Relaxed structures from a DFT study of rutile TiO2 with 2 Sc for Ti and 1 O vacancy in 8 formula units; lowest arrangement found, (110) film at +2% biaxial strain

They can include metastable forms, forms that only their symmetry keeps from distorting, and reference structures, such as a clean host or a free molecule. Many lattices were held, and may come from another functional. Learned potentials proposed many of the starting structures, and made any amorphous part.

A crystal, started in the rutile structure (Sc2Ti6O15), relaxed in PBEsol while clamped as a (110) film:
{"group": "Cm", "cell": {"a": 9.303, "b": 12.424, "c": 6.484, "beta": 134.03}, "sites": [["O", "2a", 0.0594, 0, 0.3098], ["O", "2a", 0.4177, 0.5, 0.6675], ["O", "2a", 0.4454, 0, 0.6964], ["O", "4b", 0.0764, 0.2458, 0.3266], ["O", "4b", 0.2487, 0.3841, 0.2057], ["O", "4b", 0.2495, 0.3829, 0.793], ["O", "4b", 0.2503, 0.1134, 0.8052], ["O", "4b", 0.2516, 0.1133, 0.1988], ["O", "4b", 0.4488, 0.2429, 0.7007], ["Sc", "4b", 0.2653, 0.2489, 0.0149], ["Ti", "2a", 0.1888, 0, 0.9342], ["Ti", "2a", 0.2284, 0.5, 0.9855], ["Ti", "4b", 0.2403, 0.1166, 0.4862], ["Ti", "4b", 0.2797, 0.3527, 0.5338]]}

A crystal, started in the rutile structure (Sc2Ti6O15), relaxed in r2SCAN+rVV10 while clamped as a (110) film:
{"group": "Imm2", "cell": {"a": 6.484, "b": 12.471, "c": 6.672}, "sites": [["O", "2a", 0, 0, 0.331], ["O", "2b", 0, 0.5, 0.3048], ["O", "2b", 0, 0.5, 0.6921], ["O", "4d", 0, 0.255, 0.6751], ["O", "4d", 0, 0.2559, 0.3028], ["O", "8e", 0.1965, 0.1133, 0.9981], ["O", "8e", 0.2072, 0.3836, 0.0031], ["Sc", "4d", 0, 0.249, 0.9861], ["Ti", "2a", 0, 0, 0.0597], ["Ti", "2b", 0, 0.5, 0.0213], ["Ti", "4d", 0, 0.1467, 0.473], ["Ti", "4d", 0, 0.3834, 0.5098]]}

A crystal, started in the rutile structure (Sc2Ti6O15), relaxed in LDA while clamped as a (110) film:
{"group": "Imm2", "cell": {"a": 6.438, "b": 12.341, "c": 6.602}, "sites": [["O", "2a", 0, 0, 0.335], ["O", "2b", 0, 0.5, 0.3054], ["O", "2b", 0, 0.5, 0.694], ["O", "4d", 0, 0.2542, 0.6753], ["O", "4d", 0, 0.2582, 0.302], ["O", "8e", 0.1963, 0.1133, 0.0005], ["O", "8e", 0.2069, 0.3834, 0.0011], ["Sc", "4d", 0, 0.2489, 0.986], ["Ti", "2a", 0, 0, 0.0619], ["Ti", "2b", 0, 0.5, 0.0172], ["Ti", "4d", 0, 0.1473, 0.4716], ["Ti", "4d", 0, 0.3834, 0.5089]]}
